Relaxed point defects in Zn2SiO4 (Pnma)

Each is one defect in a periodic cell, named by the atoms that it adds and removes. Nearby atoms may have rearranged, and its site needn't be the most stable one. Unless it was free, the lattice is the bulk crystal's, which may come from another functional.

One O vacancy (O63Si16Zn32, charge +2), relaxed in r2SCAN:
111
Lattice="0 -6.6566 -10.1274 0 6.6566 -10.1274 10.2791 -6.6566 0" pbc="T T T"
Si 9.352 -4.967 -18.58
Zn 6.733 -3.329 -18.601
O 1.13 -1.682 -18.51
O 9.181 -4.966 -16.951
Zn 3.512 -3.342 -16.877
Si 0.919 -1.689 -16.889
O 6.763 -2.988 -16.666
O 4.456 -1.673 -16.501
O 9.632 -8.34 -16.438
O 1.642 -3.026 -16.293
O 1.634 -0.34 -16.296
Zn 8.721 -6.657 -16.061
Si 6.019 -1.666 -16.058
O 3.969 -5.017 -15.958
Zn 8.568 -3.373 -16.028
Zn 1.584 -3.364 -14.366
O 6.251 -1.66 -14.44
Zn 1.583 -0.046 -14.368
Si 4.187 -5.006 -14.336
O 8.596 -6.335 -14.132
O 8.588 -3.653 -14.109
O 0.596 1.638 -14.021
O 5.751 -4.99 -13.883
O 3.447 -3.673 -13.753
O 3.433 0.349 -13.761
O 3.469 -6.35 -13.736
Zn 1.595 3.187 -13.689
Zn 6.731 -6.639 -13.512
Si 9.306 -5.004 -13.533
Zn 6.704 -3.324 -13.505
O 1.102 -1.7 -13.457
Zn 6.697 -0.005 -13.49
O 9.171 -4.991 -11.907
Zn 3.555 -6.641 -11.799
Zn 3.558 -3.318 -11.84
Si 0.933 -1.674 -11.836
Zn 3.571 -0.018 -11.849
O 6.813 -9.65 -11.588
O 6.831 -6.963 -11.583
O 6.822 -2.992 -11.578
O 6.81 -0.313 -11.568
O 4.527 -1.665 -11.466
O 4.54 -8.285 -11.445
O 9.666 -8.323 -11.332
O 9.666 -1.653 -11.257
O 1.676 -0.316 -11.297
O 1.686 3.642 -11.26
O 1.695 -6.971 -11.17
O 1.696 -2.981 -11.22
Zn 8.681 -9.979 -10.985
Si 6.107 -8.3 -10.995
Zn 8.695 -6.662 -10.99
Zn 8.686 -3.324 -10.997
Si 6.085 -1.658 -10.988
Zn 8.675 0.016 -10.976
O 4.024 -4.974 -10.894
O 4.009 1.63 -10.88
O 6.285 -8.312 -9.373
O 6.266 -1.655 -9.363
Zn 1.668 0.063 -9.427
Si 4.204 -4.991 -9.279
Zn 1.627 -3.362 -9.334
Si 4.212 1.643 -9.256
Zn 1.602 3.314 -9.29
Zn 1.593 -6.643 -9.237
O 8.635 -3.678 -9.06
O 8.618 -10.29 -9.045
O 8.627 -6.36 -9.039
O 8.635 0.35 -9.044
O 0.647 -4.965 -8.887
O 0.644 1.633 -8.908
O 5.752 -4.957 -8.759
O 5.767 1.653 -8.79
O 3.469 -6.31 -8.668
O 3.473 -3.641 -8.671
O 3.464 0.304 -8.67
O 3.463 2.978 -8.686
Zn 6.727 -6.644 -8.478
Si 9.351 -5.014 -8.465
Zn 6.797 -3.308 -8.496
Zn 6.775 0.009 -8.461
O 1.076 -1.643 -8.423
Zn 4.115 -3.412 -6.881
Si 0.658 -1.282 -6.949
O 9.172 -5.031 -6.834
Zn 3.601 -0.013 -6.756
Zn 3.501 -6.67 -6.742
O 6.717 -6.969 -6.538
O 6.775 -3.018 -6.534
O 6.851 -0.321 -6.529
O 4.553 -1.649 -6.36
O 9.555 -8.297 -6.302
O 1.734 -0.525 -6.084
Zn 8.475 -6.568 -5.851
Zn 8.684 -3.337 -5.93
Si 6.134 -1.638 -5.912
O 3.946 -4.964 -5.819
O 6.313 -1.663 -4.299
Si 4.185 -4.977 -4.194
Zn 1.607 -0.016 -4.141
O 8.599 -3.691 -4.014
O 8.581 -6.356 -3.949
O 0.608 1.623 -3.9
O 5.753 -4.992 -3.769
O 3.499 -3.634 -3.549
Si 9.336 -5.011 -3.395
Zn 6.751 -3.341 -3.385
O 1.076 -1.656 -3.252
O 9.173 -4.985 -1.772
Zn 3.663 -3.31 -1.58
Si 0.932 -1.627 -1.612

One O vacancy (O63Si16Zn32), loosely relaxed in r2SCAN:
111
Lattice="0 -6.6566 -10.1274 0 6.6566 -10.1274 10.2791 -6.6566 0" pbc="T T T"
Si 9.329 -5.013 -18.619
Zn 6.739 -3.329 -18.616
O 1.128 -1.682 -18.464
O 9.137 -5.016 -16.995
Zn 3.547 -3.31 -16.849
Si 0.933 -1.672 -16.841
O 6.81 -3.008 -16.679
O 4.531 -1.643 -16.531
O 9.645 -8.344 -16.399
O 1.648 -0.326 -16.25
O 1.683 -2.991 -16.234
Zn 8.658 -6.687 -16.08
Zn 8.662 -3.356 -16.076
Si 6.098 -1.662 -16.082
O 4.007 -4.975 -15.919
O 6.275 -1.657 -14.458
Si 4.205 -4.977 -14.296
Zn 1.607 -3.301 -14.301
Zn 1.577 0.056 -14.324
O 8.642 -6.302 -14.156
O 8.581 -3.636 -14.142
O 0.638 1.769 -14.095
O 5.774 -4.986 -13.861
O 3.48 -6.306 -13.687
O 3.476 -3.641 -13.703
O 3.443 0.356 -13.707
Zn 6.768 -6.647 -13.555
Si 9.366 -4.949 -13.578
Zn 6.731 0.018 -13.551
Zn 6.731 -3.316 -13.528
O 1.151 -1.622 -13.388
O 9.199 -4.982 -11.95
Zn 3.548 -6.647 -11.756
Zn 3.543 -3.321 -11.771
Si 0.943 -1.654 -11.767
Zn 3.526 0.004 -11.779
O 6.816 -9.657 -11.615
O 6.819 -6.985 -11.623
O 6.812 -3.005 -11.598
O 6.81 -0.331 -11.619
O 4.518 -8.321 -11.465
O 4.515 -1.658 -11.454
O 9.654 -1.674 -11.369
O 9.654 -8.316 -11.33
O 1.668 -7.003 -11.209
O 1.664 -3.003 -11.189
O 1.659 3.646 -11.184
O 1.675 -0.341 -11.129
Zn 8.681 -9.982 -11.009
Si 6.086 -8.32 -11.025
Zn 8.686 -6.638 -11.031
Zn 8.688 -3.335 -11.008
Si 6.084 -1.664 -11.013
Zn 8.682 -0.017 -11.022
O 3.987 1.678 -10.873
O 3.965 -4.971 -10.818
O 6.284 -8.318 -9.402
O 6.278 -1.669 -9.391
Zn 1.596 -6.687 -9.275
Zn 1.598 -3.368 -9.275
Si 4.191 1.672 -9.252
Zn 1.594 3.309 -9.26
Si 4.17 -4.994 -9.192
Zn 1.603 -0.046 -9.186
O 8.611 -10.325 -9.078
O 8.609 -6.341 -9.092
O 8.607 -3.677 -9.076
O 8.595 0.315 -9.089
O 0.618 -5.022 -8.932
O 0.631 1.637 -8.915
O 5.745 -5 -8.775
O 5.761 1.668 -8.814
O 3.454 -6.356 -8.645
O 3.421 -3.688 -8.555
O 3.476 0.333 -8.642
O 3.463 3.003 -8.647
Zn 6.744 -6.654 -8.478
Si 9.339 -5.013 -8.481
Zn 6.732 -3.339 -8.471
Zn 6.729 0 -8.48
O 1.225 -1.747 -8.237
O 9.144 -5.023 -6.858
Zn 3.517 -6.654 -6.712
Zn 3.579 0.013 -6.71
O 6.866 -7.006 -6.55
Zn 3.278 -3.256 -6.621
Si 1.053 -1.741 -6.602
O 6.783 -0.344 -6.551
O 6.808 -3.012 -6.541
O 4.488 -1.691 -6.377
O 9.744 -8.397 -6.195
O 1.722 -0.347 -6.071
Si 6.062 -1.687 -5.95
Zn 8.74 -6.709 -5.935
Zn 8.67 -3.355 -5.947
O 3.921 -4.958 -5.814
Zn 1.648 -3.219 -4.486
O 6.283 -1.662 -4.329
Si 4.162 -4.968 -4.194
Zn 1.616 0.028 -4.146
O 8.612 -6.328 -4.013
O 8.6 -3.661 -4.011
O 0.627 1.686 -3.857
O 5.736 -4.982 -3.767
O 3.432 -3.625 -3.619
Si 9.337 -4.99 -3.416
Zn 6.732 -3.333 -3.418
O 1.157 -1.682 -3.307
O 9.141 -4.995 -1.794
Zn 3.507 -3.317 -1.687
Si 0.944 -1.687 -1.687

One O vacancy (O63Si16Zn32, charge +1, atomic moments summing to 0.5 μB), relaxed in r2SCAN:
111
Lattice="0 -6.6566 -10.1274 0 6.6566 -10.1274 10.2791 -6.6566 0" pbc="T T T"
Si 9.313 -5.006 -18.595
Zn 6.741 -3.324 -18.615
O 1.098 -1.703 -18.462
O 9.232 -5 -16.979
Zn 3.548 -3.339 -16.863
Si 0.936 -1.684 -16.832
O 6.841 -3.005 -16.689
O 4.533 -1.679 -16.547
O 9.656 -8.335 -16.375
O 1.686 -3.011 -16.256
O 1.666 -0.337 -16.265
Si 6.097 -1.675 -16.085
Zn 8.69 -6.675 -16.044
Zn 8.692 -3.318 -16.05
O 4.02 -4.996 -15.947
O 6.281 -1.68 -14.462
Si 4.202 -4.997 -14.325
Zn 1.597 -3.342 -14.331
Zn 1.596 0.002 -14.33
O 8.611 -6.329 -14.129
O 8.609 -3.663 -14.133
O 0.627 1.663 -13.989
O 5.762 -4.996 -13.864
O 3.464 -6.328 -13.729
O 3.466 -3.662 -13.733
O 3.463 0.322 -13.726
Zn 6.742 -6.653 -13.531
Si 9.342 -4.994 -13.533
Zn 6.741 -3.337 -13.532
Zn 6.727 -0.008 -13.545
O 1.141 -1.671 -13.413
O 9.148 -4.994 -11.912
Zn 3.536 -6.655 -11.812
Zn 3.541 -3.34 -11.818
Si 0.926 -1.666 -11.798
Zn 3.545 -0.011 -11.799
O 6.795 -9.653 -11.605
O 6.805 -6.978 -11.6
O 6.8 -3.014 -11.601
O 6.789 -0.34 -11.606
O 4.503 -8.307 -11.438
O 4.498 -1.684 -11.438
O 9.645 -8.313 -11.343
O 9.642 -1.677 -11.342
O 1.632 -6.957 -11.2
O 1.64 -3.03 -11.202
O 1.684 -0.361 -11.179
O 1.686 3.688 -11.179
Zn 8.665 -9.971 -11.048
Si 6.076 -8.312 -11.008
Zn 8.67 -6.652 -10.989
Zn 8.665 -3.338 -10.989
Si 6.071 -1.68 -11.007
Zn 8.657 -0.021 -11.046
O 3.95 -4.996 -10.854
O 4.003 1.663 -10.891
O 6.285 -8.319 -9.385
O 6.277 -1.678 -9.384
Zn 1.658 -6.813 -9.295
Zn 1.699 -3.139 -9.3
Zn 1.607 0.045 -9.265
Si 4.211 1.664 -9.271
Zn 1.609 3.295 -9.264
Si 4.151 -4.998 -9.237
O 8.676 -10.313 -9.093
O 8.592 -6.327 -9.062
O 8.586 -3.664 -9.062
O 8.654 0.311 -9.089
O 0.606 1.669 -8.928
O 5.707 -5 -8.774
O 5.787 1.661 -8.833
O 3.482 0.329 -8.67
O 3.481 2.998 -8.67
O 3.392 -6.315 -8.627
O 3.409 -3.672 -8.623
Zn 6.732 -6.646 -8.46
Si 9.323 -4.993 -8.466
Zn 6.727 -3.349 -8.458
Zn 6.725 -0.018 -8.48
O 1.106 -1.617 -8.334
O 9.143 -4.995 -6.844
Zn 3.549 -6.675 -6.686
Zn 3.551 -3.315 -6.681
Si 0.938 -1.645 -6.704
Zn 3.546 0.004 -6.735
O 6.838 -0.331 -6.555
O 6.816 -6.986 -6.536
O 6.812 -3.006 -6.534
O 4.531 -1.654 -6.414
O 9.656 -8.312 -6.252
O 1.668 -2.991 -6.136
O 1.683 -0.317 -6.126
Si 6.094 -1.66 -5.952
Zn 8.674 -6.653 -5.921
Zn 8.673 -3.337 -5.921
O 4.001 -4.996 -5.808
O 6.281 -1.657 -4.33
Si 4.194 -4.996 -4.184
Zn 1.594 -3.332 -4.2
Zn 1.596 0.012 -4.202
O 8.602 -6.334 -3.99
O 8.6 -3.66 -3.991
O 0.618 1.664 -3.86
O 5.759 -4.997 -3.736
O 3.464 -3.656 -3.601
Si 9.333 -4.996 -3.407
Zn 6.728 -3.331 -3.415
O 1.139 -1.658 -3.284
O 9.149 -4.997 -1.78
Zn 3.545 -3.321 -1.673
Si 0.923 -1.666 -1.669

One O vacancy (O63Si16Zn32, charge +2), loosely relaxed in HSE06:
111
Lattice="0 -6.6566 -10.1274 0 6.6566 -10.1274 10.2791 -6.6566 0" pbc="T T T"
Si 9.344 -4.967 -18.586
Zn 6.731 -3.329 -18.608
O 1.135 -1.682 -18.499
O 9.179 -4.963 -16.962
Zn 3.513 -3.342 -16.872
Si 0.925 -1.688 -16.882
O 6.765 -2.977 -16.673
O 4.46 -1.674 -16.498
O 9.641 -8.339 -16.442
O 1.645 -3.022 -16.287
O 1.64 -0.344 -16.29
Zn 8.719 -6.657 -16.07
Si 6.019 -1.663 -16.062
Zn 8.565 -3.372 -16.034
O 3.964 -5.019 -15.946
O 6.254 -1.658 -14.45
Zn 1.58 -3.362 -14.359
Zn 1.578 -0.045 -14.361
Si 4.186 -5.005 -14.329
O 8.593 -6.327 -14.141
O 8.586 -3.654 -14.116
O 0.589 1.643 -14.023
O 5.746 -4.992 -13.884
O 3.428 0.357 -13.753
O 3.467 -6.342 -13.726
O 3.442 -3.679 -13.747
Zn 1.588 3.189 -13.686
Zn 6.733 -6.643 -13.521
Si 9.302 -5.001 -13.543
Zn 6.704 -3.324 -13.513
Zn 6.698 -0.004 -13.493
O 1.103 -1.698 -13.445
O 9.169 -4.99 -11.921
Zn 3.558 -6.643 -11.788
Zn 3.558 -3.317 -11.833
Si 0.939 -1.674 -11.829
Zn 3.574 -0.02 -11.841
O 6.819 -9.644 -11.595
O 6.839 -6.969 -11.591
O 6.824 -2.986 -11.586
O 6.813 -0.32 -11.573
O 4.533 -1.666 -11.464
O 4.547 -8.288 -11.442
O 9.676 -8.324 -11.332
O 9.67 -1.651 -11.262
O 1.681 -0.322 -11.288
O 1.689 3.646 -11.261
O 1.698 -6.977 -11.166
O 1.699 -2.976 -11.209
Zn 8.684 -9.98 -10.991
Si 6.111 -8.3 -11.003
Zn 8.701 -6.663 -10.998
Zn 8.686 -3.324 -11.008
Si 6.087 -1.658 -10.993
Zn 8.675 0.02 -10.981
O 4.021 -4.973 -10.881
O 4.008 1.63 -10.867
O 6.287 -8.311 -9.386
O 6.268 -1.66 -9.373
Zn 1.667 0.065 -9.418
Si 4.205 -4.991 -9.272
Zn 1.624 -3.365 -9.322
Zn 1.602 3.314 -9.286
Zn 1.592 -6.644 -9.232
Si 4.21 1.642 -9.249
O 8.64 -3.686 -9.07
O 8.615 -10.294 -9.05
O 8.622 -6.356 -9.049
O 8.628 0.354 -9.049
O 0.637 -4.965 -8.88
O 0.638 1.634 -8.905
O 5.748 -4.957 -8.758
O 5.761 1.653 -8.79
O 3.466 -6.303 -8.661
O 3.469 -3.65 -8.66
O 3.46 0.309 -8.662
O 3.458 2.971 -8.681
Zn 6.727 -6.644 -8.483
Si 9.349 -5.019 -8.472
Zn 6.804 -3.313 -8.503
Zn 6.77 0.008 -8.47
O 1.08 -1.643 -8.406
Zn 4.118 -3.417 -6.874
Si 0.658 -1.279 -6.942
O 9.172 -5.028 -6.847
Zn 3.505 -6.67 -6.736
Zn 3.6 -0.016 -6.75
O 6.721 -6.973 -6.542
O 6.778 -3.014 -6.542
O 6.851 -0.328 -6.538
O 4.556 -1.654 -6.357
O 9.559 -8.293 -6.303
O 1.733 -0.539 -6.074
Zn 8.478 -6.562 -5.86
Zn 8.685 -3.335 -5.94
Si 6.135 -1.641 -5.922
O 3.939 -4.961 -5.804
O 6.312 -1.664 -4.314
Si 4.185 -4.978 -4.185
Zn 1.607 -0.015 -4.131
O 8.579 -6.35 -3.957
O 8.598 -3.693 -4.022
O 0.601 1.622 -3.897
O 5.75 -4.99 -3.77
O 3.491 -3.643 -3.544
Si 9.331 -5.009 -3.403
Zn 6.753 -3.338 -3.392
O 1.072 -1.656 -3.242
O 9.172 -4.985 -1.785
Zn 3.665 -3.312 -1.574
Si 0.933 -1.627 -1.607

One O vacancy (O63Si16Zn32, charge +1, atomic moments summing to 0.4 μB), loosely relaxed in HSE06:
111
Lattice="0 -6.6566 -10.1274 0 6.6566 -10.1274 10.2791 -6.6566 0" pbc="T T T"
Si 9.333 -4.993 -18.602
Zn 6.732 -3.329 -18.61
O 1.132 -1.682 -18.475
O 9.157 -4.989 -16.981
Zn 3.532 -3.319 -16.859
Si 0.929 -1.679 -16.859
O 6.784 -2.99 -16.674
O 4.501 -1.651 -16.517
O 9.647 -8.34 -16.415
O 1.666 -2.999 -16.256
O 1.645 -0.336 -16.268
Zn 8.695 -6.667 -16.075
Zn 8.614 -3.357 -16.059
Si 6.063 -1.656 -16.075
O 3.993 -4.986 -15.928
O 6.26 -1.65 -14.459
Si 4.198 -4.982 -14.311
Zn 1.594 -3.323 -14.325
Zn 1.572 -0.004 -14.34
O 8.609 -6.316 -14.147
O 8.583 -3.648 -14.129
O 0.598 1.699 -14.071
O 5.76 -4.98 -13.872
O 3.478 -6.314 -13.708
O 3.459 -3.655 -13.724
O 3.421 0.37 -13.717
Si 9.322 -4.979 -13.561
Zn 6.741 -6.639 -13.534
Zn 6.718 -3.31 -13.525
Zn 6.712 0.018 -13.531
O 1.128 -1.657 -13.401
O 9.181 -4.99 -11.94
Zn 3.555 -6.657 -11.781
Zn 3.547 -3.321 -11.798
Si 0.94 -1.671 -11.784
Zn 3.536 -0.008 -11.793
O 6.812 -9.654 -11.605
O 6.823 -6.987 -11.607
O 6.819 -2.988 -11.596
O 6.804 -0.324 -11.602
O 4.53 -8.317 -11.463
O 4.522 -1.662 -11.46
O 9.664 -8.327 -11.326
O 9.659 -1.658 -11.313
O 1.682 -6.987 -11.188
O 1.675 -3.004 -11.199
O 1.676 -0.35 -11.175
O 1.668 3.657 -11.203
Zn 8.674 -9.984 -10.999
Si 6.091 -8.317 -11.015
Zn 8.69 -6.656 -11.016
Zn 8.686 -3.331 -11.01
Si 6.082 -1.659 -11.008
Zn 8.669 0.005 -11.004
O 4.014 -4.986 -10.871
O 3.992 1.66 -10.87
O 6.277 -8.318 -9.398
O 6.272 -1.664 -9.389
Zn 1.593 -6.67 -9.255
Si 4.206 -5.006 -9.259
Zn 1.599 -3.373 -9.295
Zn 1.621 -0.022 -9.258
Si 4.195 1.661 -9.252
Zn 1.592 3.303 -9.264
O 8.611 -10.314 -9.064
O 8.613 -6.342 -9.077
O 8.63 -3.682 -9.077
O 8.605 0.337 -9.07
O 0.622 -5.003 -8.906
O 0.634 1.629 -8.906
O 5.756 -4.985 -8.781
O 5.755 1.663 -8.809
O 3.464 -6.325 -8.664
O 3.462 -3.673 -8.658
O 3.458 2.986 -8.66
O 3.471 0.324 -8.65
Zn 6.745 -6.657 -8.48
Si 9.346 -5.018 -8.477
Zn 6.778 -3.328 -8.494
Zn 6.741 0.007 -8.481
O 1.196 -1.73 -8.278
O 9.147 -5.017 -6.859
Zn 3.81 -3.343 -6.81
Zn 3.507 -6.67 -6.738
Si 0.916 -1.649 -6.693
Zn 3.578 0.018 -6.727
O 6.804 -6.99 -6.546
O 6.798 -2.999 -6.548
O 6.825 -0.327 -6.547
O 4.535 -1.653 -6.371
O 9.659 -8.353 -6.233
O 1.757 -0.452 -6.036
Zn 8.64 -6.654 -5.914
Zn 8.676 -3.346 -5.944
Si 6.113 -1.652 -5.939
O 3.907 -4.962 -5.808
O 6.297 -1.657 -4.327
Si 4.156 -4.968 -4.188
Zn 1.575 -3.317 -4.067
Zn 1.612 0.035 -4.127
O 8.589 -6.326 -3.995
O 8.589 -3.67 -4.016
O 0.603 1.67 -3.875
O 5.722 -4.975 -3.773
O 3.441 -3.619 -3.606
Si 9.324 -4.992 -3.413
Zn 6.735 -3.329 -3.404
O 1.103 -1.647 -3.264
O 9.147 -4.989 -1.795
Zn 3.554 -3.316 -1.639
Si 0.935 -1.656 -1.634

One O vacancy (O63Si16Zn32), relaxed in HSE06:
111
Lattice="0 -6.6566 -10.1274 0 6.6566 -10.1274 10.2791 -6.6566 0" pbc="T T T"
Si 9.323 -5.01 -18.625
Zn 6.738 -3.328 -18.62
O 1.13 -1.684 -18.453
O 9.136 -5.012 -17.006
Zn 3.545 -3.312 -16.842
Si 0.937 -1.67 -16.835
O 6.814 -2.999 -16.683
O 4.533 -1.645 -16.53
O 9.652 -8.342 -16.402
O 1.683 -2.987 -16.23
O 1.651 -0.33 -16.243
Zn 8.664 -6.682 -16.082
Zn 8.664 -3.353 -16.08
Si 6.095 -1.661 -16.088
O 4.006 -4.977 -15.91
O 6.278 -1.655 -14.47
Si 4.205 -4.978 -14.294
Zn 1.607 -3.304 -14.298
Zn 1.573 0.051 -14.317
O 8.637 -6.3 -14.158
O 8.582 -3.643 -14.148
O 0.628 1.761 -14.088
O 5.768 -4.985 -13.863
O 3.477 -6.3 -13.683
O 3.473 -3.648 -13.7
O 3.437 0.361 -13.703
Zn 6.765 -6.645 -13.559
Si 9.36 -4.953 -13.582
Zn 6.732 0.021 -13.557
Zn 6.733 -3.316 -13.537
O 1.153 -1.628 -13.377
O 9.194 -4.985 -11.958
Zn 3.55 -6.646 -11.752
Zn 3.543 -3.32 -11.769
Si 0.948 -1.655 -11.761
Zn 3.526 0.006 -11.775
O 6.815 -9.649 -11.621
O 6.823 -6.99 -11.626
O 6.815 -2.996 -11.607
O 6.814 -0.338 -11.626
O 4.522 -8.321 -11.463
O 4.519 -1.657 -11.456
O 9.661 -1.672 -11.368
O 9.662 -8.32 -11.333
O 1.672 -7.007 -11.2
O 1.665 -3 -11.181
O 1.664 3.652 -11.174
O 1.679 -0.348 -11.124
Zn 8.676 -9.982 -11.016
Si 6.086 -8.317 -11.029
Zn 8.689 -6.643 -11.035
Zn 8.689 -3.335 -11.016
Si 6.084 -1.663 -11.02
Zn 8.681 -0.014 -11.027
O 3.987 1.678 -10.863
O 3.964 -4.97 -10.809
O 6.286 -8.317 -9.411
O 6.279 -1.669 -9.404
Zn 1.593 -6.687 -9.266
Zn 1.595 -3.367 -9.267
Si 4.17 -4.993 -9.189
Zn 1.606 -0.044 -9.182
Si 4.191 1.671 -9.247
Zn 1.593 3.305 -9.25
O 8.607 -10.326 -9.084
O 8.608 -6.336 -9.097
O 8.603 -3.681 -9.083
O 8.59 0.322 -9.094
O 0.609 -5.02 -8.928
O 0.622 1.634 -8.909
O 5.741 -4.999 -8.78
O 5.756 1.669 -8.815
O 3.45 -6.348 -8.642
O 3.417 -3.693 -8.556
O 3.475 0.339 -8.635
O 3.461 2.994 -8.641
Zn 6.744 -6.653 -8.482
Si 9.334 -5.011 -8.487
Zn 6.73 -3.338 -8.477
Zn 6.726 0 -8.484
O 1.229 -1.744 -8.222
O 9.141 -5.024 -6.869
Zn 3.518 -6.654 -6.709
Zn 3.582 0.009 -6.705
O 6.87 -7.014 -6.555
Zn 3.293 -3.256 -6.623
Si 1.065 -1.749 -6.592
O 6.792 -0.35 -6.555
O 6.814 -3.004 -6.548
O 4.497 -1.689 -6.376
O 9.76 -8.399 -6.201
O 1.724 -0.355 -6.067
Zn 8.671 -3.353 -5.953
Si 6.065 -1.685 -5.956
Zn 8.742 -6.712 -5.944
O 3.913 -4.959 -5.803
Zn 1.638 -3.223 -4.461
O 6.285 -1.66 -4.341
Si 4.16 -4.969 -4.19
Zn 1.616 0.027 -4.138
O 8.611 -6.323 -4.022
O 8.596 -3.664 -4.018
O 0.618 1.684 -3.857
O 5.73 -4.982 -3.772
O 3.428 -3.632 -3.617
Si 9.332 -4.989 -3.424
Zn 6.728 -3.332 -3.423
O 1.158 -1.678 -3.291
O 9.137 -4.994 -1.807
Zn 3.509 -3.318 -1.684
Si 0.948 -1.686 -1.676
